Relaxed surfaces of Y6Al2N (Fm-3m)

Miller indices refer to the conventional cell with roughly a = 9.6 Å. A slab's termination, or an adsorbate's site, needn't be the most stable one. Unless it was free, the lattice is the bulk crystal's, which may come from another functional.

A (100) slab (6 Al, 3 N and 18 Y atoms), relaxed in r2SCAN with the first 9 atoms held:
27
Lattice="6.7945 0 0 0 6.7945 0 0 0 27.3599" pbc="T T F"
Al 3.397 0 12.503
Al 0 3.397 12.503
Y 3.397 3.397 12.454
Y 0 0 12.552
N 0 0 14.905
Y 1.664 1.664 14.905
Y 5.13 1.664 14.905
Y 1.664 5.13 14.905
Y 5.13 5.13 14.905
Y 0 0 7.521
Y 3.397 3.397 7.71
Al 3.397 0 8.01
Al 0 3.397 8.01
Y 1.725 1.725 10.047
Y 5.069 1.725 10.047
Y 1.725 5.069 10.047
Y 5.069 5.069 10.047
N 3.397 3.397 10.067
Al 3.397 0 17.22
Al 0 3.397 17.22
Y 0 0 17.341
Y 3.397 3.397 17.346
N 3.397 3.397 19.648
Y 4.626 1.38 19.832
Y 1.38 2.169 19.832
Y 5.415 4.626 19.832
Y 2.169 5.415 19.832

A (111) slab (4 Al, 2 N and 12 Y atoms), relaxed in r2SCAN:
18
Lattice="6.7945 0 0 -3.3973 5.8843 0 0 0 23.6216" pbc="T T F"
Y 0 1.911 7.583
Y -1.743 4.929 7.583
Y 1.743 4.929 7.583
Al 3.397 1.961 7.88
N 0 0 9.05
Al 0 3.923 10.348
Y 1.664 0.961 10.377
Y 5.131 0.961 10.377
Y 3.397 3.963 10.377
Y -1.664 2.962 13.244
Y 1.664 2.962 13.244
Y 0 5.844 13.244
Al 0 0 13.273
N 0 3.923 14.571
Al 3.397 1.961 15.741
Y 0 2.012 16.039
Y -1.655 4.878 16.039
Y 1.655 4.878 16.039

A (110) slab (8 Al, 4 N and 24 Y atoms), relaxed in r2SCAN:
36
Lattice="6.7945 0 0 0 9.6089 0 0 0 28.958" pbc="T T F"
Y 5.758 0 8.027
Y 5.317 4.804 8.073
Y 3.33 2.43 9.403
N 3.514 4.804 9.369
Y 3.33 7.178 9.403
Al 6.5 2.42 9.69
Al 6.5 7.189 9.69
Y 1.474 4.804 10.646
Y 1.316 0 10.791
Y 4.874 4.804 11.325
Y 4.908 0 11.369
Al 3.361 2.416 12.69
Al 3.361 7.193 12.69
N 0.028 0 12.818
Y 0.037 2.394 12.917
Y 0.037 7.215 12.917
Y 1.998 0 14.089
Y 2.108 4.804 14.187
Y 5.506 0 14.771
Y 5.395 4.804 14.869
Y 3.434 2.41 16.041
Y 3.434 7.199 16.041
N 3.426 4.804 16.14
Al 6.759 2.388 16.268
Al 6.759 7.221 16.268
Y 1.477 0 17.633
Y 1.511 4.804 17.589
Y 4.713 4.804 18.167
Y 4.871 0 18.312
Al 3.103 2.384 19.268
Al 3.103 7.224 19.268
N 0.117 0 19.589
Y 6.727 2.374 19.555
Y 6.727 7.235 19.555
Y 1.919 0 20.885
Y 2.361 4.804 20.931

A (311) slab (8 Al, 4 N and 24 Y atoms), relaxed in r2SCAN:
36
Lattice="6.7945 0 0 -3.3973 11.2675 0 0 0 25.5284" pbc="T T F"
Y 0 3.636 7.639
Y -1.63 8.593 7.829
Y 1.63 8.593 7.829
Al 3.397 2.998 8.047
N 0 10.094 8.483
Y 1.75 0.498 8.909
Y 5.044 0.498 8.909
Y 3.397 5.902 9.051
Al 0 6.246 9.32
Al 3.397 9.195 10.511
Y 1.731 3.555 10.639
Y 5.063 3.555 10.639
Y 0 9.369 10.659
N 3.397 5.137 11.326
Y -1.762 6.671 11.944
Y 1.762 6.671 11.944
Y 0 0.899 12.021
Al 3.397 1.021 12.016
Al 0 4.1 13.512
Y 3.397 4.223 13.507
Y -1.762 9.718 13.585
Y 1.762 9.718 13.585
N 3.397 11.252 14.203
Y 1.666 1.566 14.89
Y 5.128 1.566 14.89
Y 0 7.021 14.87
Al 3.397 7.194 15.017
Al 0 10.143 16.209
Y 3.397 10.487 16.478
Y 1.647 4.624 16.619
Y 5.148 4.624 16.619
N 0 6.295 17.045
Al 0 2.124 17.482
Y -1.63 7.796 17.699
Y 1.63 7.796 17.699
Y 3.397 1.486 17.889
